Relaxed surfaces of BeSc2S4 (Fd-3m)

Miller indices refer to the conventional cell with roughly a = 10.2 Å. A slab's termination, or an adsorbate's site, needn't be the most stable one. Unless it was free, the lattice is the bulk crystal's, which may come from another functional.

A (100) slab (8 Be, 32 S and 16 Sc atoms), relaxed in r2SCAN with the first 26 atoms held:
56
Lattice="7.2162 0 0 0 14.4325 0 0 0 25.1053" pbc="T T F"
Sc 1.804 1.804 11.277
Sc 5.412 1.804 11.277
S 0 3.633 11.26
S 3.608 3.633 11.294
S 0 7.192 11.26
S 3.608 7.192 11.294
Sc 1.804 9.02 11.277
Sc 5.412 9.02 11.277
S 0 10.849 11.26
S 3.608 10.849 11.294
S 0 14.408 11.26
S 3.608 14.408 11.294
Be 3.608 5.412 12.553
Be 3.608 12.628 12.553
Sc 0 0 13.828
S 1.829 1.804 13.846
S 5.388 1.804 13.846
Sc 0 3.608 13.828
S 1.829 5.412 13.811
S 5.388 5.412 13.811
Sc 0 7.216 13.828
S 1.829 9.02 13.846
S 5.388 9.02 13.846
Sc 0 10.824 13.828
S 1.829 12.628 13.811
S 5.388 12.628 13.811
S 1.923 1.804 8.639
S 5.293 1.804 8.639
S 1.767 5.452 8.59
S 5.449 5.452 8.59
S 1.767 12.589 8.59
S 5.449 12.589 8.59
S 1.875 9.02 8.741
S 5.342 9.02 8.741
Sc 3.608 7.269 8.833
Sc 3.608 10.772 8.833
Sc 3.608 3.894 8.851
Sc 3.608 14.146 8.851
Be 0 1.804 8.986
Be 0 5.674 9.724
Be 0 12.367 9.724
Be 3.608 9.02 15.211
Be 3.608 1.804 15.357
Be 0 1.804 16.265
Sc 1.933 5.481 16.26
Sc 5.283 5.481 16.26
Sc 1.933 12.56 16.26
Sc 5.283 12.56 16.26
S 0 7.014 16.377
S 0 11.027 16.377
S 3.608 0.024 16.49
S 3.608 3.585 16.49
S 0 3.692 16.477
S 3.608 7.273 16.476
S 3.608 10.768 16.476
S 0 14.349 16.477

A (310) slab (14 Be, 56 S and 28 Sc atoms), relaxed in r2SCAN:
98
Lattice="10.2053 0 0 0 16.136 0 0 0 26.2171" pbc="T T F"
S 3.693 8.148 7.276
S 7.676 9.679 7.373
Sc 5.279 9.76 7.889
S 4.995 12.206 8.024
S 0.122 3.935 8.238
S 5.47 4.042 8.209
S 9.995 12.254 8.231
Sc 7.563 12.031 8.418
Sc 8.029 4.191 8.499
Be 8.491 8.389 8.704
S 2.488 14.521 8.905
Sc 4.889 6.376 8.956
S 7.577 6.582 9.01
S 7.6 14.506 9.06
Sc 0.025 14.535 9.228
S 2.452 6.125 9.289
Be 3.422 12.701 9.262
Sc 2.563 8.525 9.624
Be 1.156 4.639 9.842
S 10.194 8.825 9.763
S 5.003 0.723 9.914
S 10.164 0.773 9.933
Be 5.874 15.068 9.891
Sc 2.414 0.627 10.107
S 5.137 8.786 10.116
S 2.566 11.16 10.407
Sc 0.043 11.252 10.538
Sc 5.125 3.251 10.553
S 2.554 3.072 10.711
S 7.718 3.174 10.745
S 7.621 11.23 10.748
S 5.205 13.822 11.393
Be 9.057 1.629 11.506
S 5.05 5.619 11.49
S 10.144 5.604 11.51
Sc 7.593 5.67 11.524
S 0.087 13.673 11.546
Be 6.35 9.626 11.587
Sc 7.775 13.658 11.574
S 2.565 8.016 12.238
S 7.709 0.027 12.266
Sc 0.012 8.026 12.292
S 7.643 8.088 12.298
Sc 5.135 0.073 12.434
S 2.582 16.104 12.492
Sc 2.579 10.416 12.998
S 0.027 10.505 13.029
S 5.142 2.458 13.098
Be 3.813 6.454 13.109
S 5.142 10.45 13.12
Be 1.306 14.522 13.109
S 0.027 2.404 13.188
Sc 2.579 2.492 13.219
S 2.582 12.94 13.725
Sc 5.135 12.836 13.783
S 7.643 4.821 13.919
Sc 0.012 4.882 13.925
S 2.565 4.893 13.979
S 7.709 12.881 13.951
Be 6.35 3.283 14.631
Sc 7.775 15.386 14.643
Sc 7.593 7.238 14.693
S 5.05 7.29 14.727
S 10.144 7.305 14.707
Be 9.057 11.28 14.711
S 0.087 15.372 14.671
S 5.205 15.222 14.824
S 7.621 1.679 15.469
S 7.718 9.735 15.472
S 2.554 9.837 15.506
Sc 0.043 1.656 15.679
Sc 5.125 9.658 15.664
S 2.566 1.749 15.81
S 5.137 4.122 16.101
Sc 2.414 12.282 16.11
S 10.164 12.135 16.284
S 5.003 12.185 16.303
Be 5.874 13.977 16.326
Be 1.156 8.27 16.375
S 10.194 4.084 16.455
Sc 2.563 4.383 16.593
S 2.452 6.783 16.928
Be 3.422 0.208 16.955
Sc 0.025 14.51 16.99
S 7.577 6.327 17.207
S 7.6 14.539 17.157
Sc 4.889 6.533 17.261
S 2.488 14.524 17.312
Be 8.491 4.52 17.513
Sc 8.029 8.718 17.718
Sc 7.563 0.878 17.799
S 9.995 0.655 17.986
S 5.47 8.866 18.008
S 0.122 8.974 17.979
S 4.995 0.703 18.193
Sc 5.279 3.149 18.328
S 7.676 3.229 18.844
S 3.693 4.761 18.941

A (100) slab (4 Be, 16 S and 8 Sc atoms), relaxed in r2SCAN with the first 14 atoms held:
28
Lattice="7.2162 0 0 0 7.2162 0 0 0 23.8469" pbc="T T F"
Be 1.804 0 10.001
S 0.024 0 11.26
S 3.584 0 11.26
Sc 5.412 1.804 11.277
S 0.024 3.608 11.294
S 3.584 3.608 11.294
Sc 5.412 5.412 11.277
Be 1.804 3.608 12.553
Sc 0 0 13.828
Sc 3.608 0 13.828
S 1.804 1.829 13.811
S 5.412 1.829 13.846
S 1.804 5.388 13.811
S 5.412 5.388 13.846
S 5.412 1.895 8.586
S 5.412 5.321 8.586
S 1.804 1.761 8.664
S 1.804 5.455 8.664
Sc 0.169 3.608 8.886
Sc 3.44 3.608 8.886
Be 5.412 0 9.103
Be 5.412 3.608 15.441
S 0.094 0 16.297
S 3.514 0 16.297
Sc 1.804 1.847 16.293
Sc 1.804 5.37 16.293
S 3.617 3.608 16.485
S 7.207 3.608 16.485

A (210) slab (10 Be, 40 S and 20 Sc atoms), relaxed in r2SCAN with the first 22 atoms held:
70
Lattice="10.2053 0 0 -5.1027 11.4099 0 0 0 26.3408" pbc="T T F"
Be -1.276 10.839 11.451
S -0.017 3.431 12.045
Sc 2.551 3.423 12.022
S 5.12 3.415 11.998
S 2.534 9.105 12.029
Sc 5.103 9.128 12.022
S -2.534 9.151 12.014
Be 1.276 7.416 12.592
S -0.017 11.402 13.139
S 0.017 0.008 13.186
Sc 7.654 0 13.163
S -2.534 5.682 13.17
S 2.534 5.728 13.155
Sc 5.103 5.705 13.163
Be -1.276 3.993 13.733
S 2.534 2.259 14.311
Sc 5.103 2.282 14.304
S 7.671 2.305 14.296
Sc -2.551 7.987 14.304
S 0.017 7.979 14.28
S 5.085 7.995 14.327
Be 1.276 0.57 14.874
S 1.535 10.08 7.158
S 2.602 0.052 7.363
Sc 4.995 0.224 7.853
S -2.359 8.091 8.433
S 5.134 2.517 8.549
Be -3.229 9.922 8.496
S 0.123 2.355 8.609
Sc 0.141 8.306 8.637
Sc 2.581 2.219 8.728
S 2.598 7.708 8.708
Sc 2.64 10.111 9.536
S 5.195 10.244 9.633
S 2.482 4.554 9.708
S 7.626 4.558 9.687
Be 3.427 6.349 9.844
Sc -0.134 4.462 9.861
S 0.025 10.353 9.963
Be 6.384 2.924 10.227
Sc -2.521 6.83 10.71
Sc -0.037 1.129 10.822
S 7.647 1.07 10.755
S 0.024 6.884 10.796
S 2.568 1.094 10.921
S 5.113 6.83 10.884
Sc 2.5 4.554 15.347
S 5.047 4.528 15.42
S -0.058 4.617 15.413
S -2.645 10.285 15.464
Sc -0.022 10.308 15.583
S 2.577 10.321 15.59
Be 3.859 8.557 16.1
S 2.498 6.959 16.237
Sc 7.925 1.291 16.535
S 0.208 1.133 16.631
S 5.324 1.333 16.696
S -2.569 6.666 16.697
Sc 0.003 6.933 16.751
Be 4.726 3.374 17.273
Sc -3.043 8.942 17.514
Sc 0.22 3.496 17.599
S 2.717 3.564 17.655
Be 6.992 4.962 17.74
S -0.529 9.172 17.786
S 4.768 8.453 17.977
S 8.059 3.256 18.105
Sc 3.181 6.037 18.368
S 5.33 4.713 18.789
S 0.691 5.758 18.856

A (111) slab (8 Be, 32 S and 16 Sc atoms), relaxed in r2SCAN:
56
Lattice="7.2162 0 0 0 12.4989 0 0 0 26.6841" pbc="T T F"
Sc 5.412 3.095 7.767
S 0.026 4.152 8.826
S 3.583 4.152 8.826
S 1.804 7.23 8.802
S 3.623 10.448 8.81
S 7.202 10.448 8.81
S 5.412 1.02 8.851
Be 1.804 5.296 8.927
S 1.804 1.095 9.04
S 5.412 7.228 8.989
Be 5.412 11.25 8.978
Sc 0.006 8.358 10.251
Sc 3.602 8.358 10.251
Sc 1.804 11.421 10.277
Sc 0.053 2.014 10.511
Sc 3.556 2.014 10.511
Sc 5.412 5.302 10.496
S 1.804 9.366 11.832
S 5.412 3.127 11.893
S 1.804 3.186 11.897
S 0.047 6.242 11.882
S 3.561 6.242 11.882
S 5.412 9.426 11.862
S 3.65 12.448 11.903
S 7.175 12.448 11.903
Be 1.804 5.239 12.658
Be 5.412 11.421 12.705
Sc 5.412 7.392 13.295
Sc 1.804 0.941 13.389
Be 5.412 3.093 14.026
Be 1.804 9.41 13.979
S 3.655 2.09 14.802
S 7.169 2.09 14.802
S 5.412 5.147 14.788
S 1.804 5.205 14.791
S 0.042 8.383 14.781
S 3.566 8.383 14.781
S 1.804 11.405 14.822
S 5.412 11.466 14.852
Sc 1.804 3.03 16.188
Sc 3.661 6.318 16.173
Sc 7.164 6.318 16.173
Sc 5.412 9.411 16.407
Sc 3.614 12.474 16.433
Sc 7.21 12.474 16.433
S 5.412 7.237 17.644
S 1.804 1.104 17.695
Be 1.804 9.582 17.706
Be 5.412 3.036 17.758
S 1.804 7.313 17.833
S 5.412 1.102 17.882
S 3.634 4.181 17.858
S 7.191 4.181 17.858
S 0.014 10.383 17.874
S 3.594 10.383 17.874
Sc 1.804 5.238 18.917

A (310) slab (28 Be, 112 S and 56 Sc atoms), relaxed in r2SCAN:
196
Lattice="16.136 0 0 0 20.4106 0 0 0 26.239" pbc="T T F"
S 12.177 0.479 7.432
S 4.162 4.687 7.456
S 13.131 5.251 7.469
S 5.05 20.301 7.463
Sc 4.254 2.254 7.802
Sc 12.285 2.918 7.819
S 6.521 17.52 8.029
S 14.657 7.971 8.133
S 4.982 13.72 8.137
S 6.449 7.601 8.239
S 13.125 11.75 8.167
S 14.447 17.919 8.153
S 6.576 2.568 8.483
S 14.62 2.557 8.453
Sc 6.452 5.148 8.548
Be 4.846 18.588 8.541
Sc 14.48 20.397 8.475
Be 12.962 6.923 8.629
Be 6.571 0.501 8.775
Be 14.656 4.628 8.779
Sc 6.685 15.22 8.788
S 0.813 0.02 8.949
Sc 14.799 10.258 8.89
S 0.634 5.235 9.036
S 8.961 10.053 8.993
S 9.103 15.283 8.998
S 0.839 15.41 9.012
S 8.675 20.301 9.035
S 8.918 5.056 9.051
S 1.073 10.241 9.14
Sc 0.672 17.886 9.114
Sc 8.827 7.587 9.232
Sc 8.741 17.738 9.175
Sc 0.74 7.791 9.311
Be 5.123 8.428 9.53
Be 13.156 17.077 9.47
S 3.246 17.751 9.554
Sc 11.163 0.121 9.732
S 11.376 7.728 9.664
Sc 11.328 10.408 9.743
Sc 3.224 15.046 9.72
S 11.268 17.962 9.74
Sc 3.126 5.025 9.757
S 3.248 7.569 9.856
S 3.176 2.437 9.959
S 11.236 2.682 9.992
S 10.996 12.847 10.122
S 2.904 12.657 10.205
Sc 5.308 12.692 10.497
Sc 13.393 12.795 10.508
Be 1.53 1.114 10.616
S 5.592 10.132 10.598
S 13.656 15.391 10.57
Be 9.536 14.1 10.697
S 5.735 0.102 10.75
Be 9.611 4.011 10.756
S 13.803 5.012 10.757
S 5.582 5.171 10.84
S 13.628 20.358 10.773
Sc 13.742 2.488 10.877
Sc 5.689 2.647 10.906
Be 1.485 11.38 10.87
S 5.55 15.335 10.935
S 13.635 10.163 11.021
Sc 8.098 10.274 11.325
S 7.847 12.833 11.299
S 15.911 12.69 11.42
Sc 0.01 15.215 11.362
S 8.006 17.865 11.536
S 16.103 17.87 11.488
Sc 8.1 0.071 11.606
S 0.044 2.444 11.55
S 8.103 2.644 11.642
Sc 0.049 5.064 11.581
S 8.102 7.644 11.598
S 0.007 7.648 11.666
Sc 2.464 17.788 12.128
S 10.486 10.236 12.219
S 2.411 15.277 12.246
S 2.42 20.365 12.219
S 10.532 0.081 12.275
S 2.472 5.019 12.265
Sc 10.613 7.712 12.35
S 10.423 15.392 12.269
Sc 10.468 17.909 12.259
Be 14.548 19.136 12.323
S 10.509 5.138 12.366
Be 6.513 6.415 12.442
S 2.372 10.122 12.442
Be 6.436 16.551 12.365
Sc 2.488 7.601 12.474
Be 14.521 8.947 12.487
Sc 12.877 15.326 13.046
S 4.873 17.874 12.997
S 12.929 17.902 13.004
Sc 4.841 0 13.119
S 4.925 7.662 13.15
Sc 4.841 10.205 13.119
S 4.756 12.748 13.089
S 12.81 12.822 13.076
S 4.808 2.536 13.242
S 12.889 2.509 13.235
Sc 12.941 5.085 13.193
S 13.008 7.589 13.163
S 7.31 10.289 13.797
Be 11.296 11.464 13.752
Sc 7.193 12.81 13.765
Be 3.168 13.996 13.797
Be 11.27 1.275 13.916
Be 3.246 3.86 13.874
Sc 15.204 12.699 13.889
S 15.308 15.273 13.873
S 7.261 0.046 14.02
Sc 15.35 2.501 13.98
S 15.395 5.019 13.97
S 7.27 5.133 13.993
S 15.331 10.175 14.02
S 7.21 15.391 13.974
S 15.286 20.329 13.964
Sc 7.218 2.623 14.111
S 1.579 12.767 14.641
S 9.674 12.763 14.573
S 1.578 17.767 14.597
Sc 1.582 20.34 14.632
S 1.675 2.545 14.703
Sc 9.632 15.346 14.658
S 9.637 17.966 14.689
S 9.715 2.54 14.751
S 9.906 7.721 14.819
Sc 9.672 5.195 14.877
S 1.835 7.577 14.94
Sc 1.584 10.137 14.914
S 12.183 10.247 15.218
S 4.132 5.075 15.304
Sc 3.993 17.764 15.333
Be 8.196 9.03 15.369
S 4.1 15.239 15.399
Sc 12.075 17.923 15.362
S 12.189 0.053 15.466
Be 0.146 6.31 15.542
S 12.015 15.399 15.482
Be 0.07 16.4 15.483
S 3.946 20.309 15.488
S 4.089 10.279 15.64
Be 8.152 19.296 15.623
S 12.162 5.019 15.669
Sc 12.424 7.616 15.731
Sc 4.374 7.719 15.742
S 6.777 7.753 16.034
S 14.821 7.564 16.117
S 14.582 17.729 16.247
S 6.505 17.974 16.28
S 6.434 12.841 16.383
S 14.55 2.448 16.499
Sc 6.458 5.365 16.519
Sc 14.49 10.002 16.496
Sc 6.556 15.385 16.482
Sc 14.654 20.29 16.507
S 14.442 12.682 16.575
S 6.436 2.659 16.685
Be 4.559 11.983 16.709
Be 12.662 3.334 16.769
Sc 8.941 12.62 16.928
Sc 0.855 12.824 17.007
Sc 9.009 2.524 17.125
Sc 0.941 2.672 17.064
S 8.609 10.17 17.099
S 1.006 0.11 17.204
S 8.842 5.001 17.227
S 0.579 5.128 17.241
S 0.721 10.357 17.246
S 9.048 15.175 17.203
S 0.764 15.355 17.188
Sc 11.018 10.152 17.349
S 8.868 20.391 17.29
Sc 2.997 5.19 17.451
Be 11.162 15.782 17.46
Be 3.111 19.909 17.464
Be 12.856 13.488 17.61
Be 4.835 1.822 17.698
Sc 3.229 15.262 17.691
Sc 11.338 0.014 17.764
S 3.105 17.842 17.756
S 11.198 17.854 17.786
S 3.233 12.809 18
S 11.371 2.491 18.086
S 4.7 6.691 18.102
S 12.693 8.661 18.072
S 11.161 12.44 18.106
S 3.161 2.891 18.21
Sc 13.532 17.492 18.42
Sc 5.428 18.157 18.437
S 4.632 0.11 18.776
S 12.686 15.16 18.77
S 5.52 15.723 18.783
S 13.641 19.931 18.807
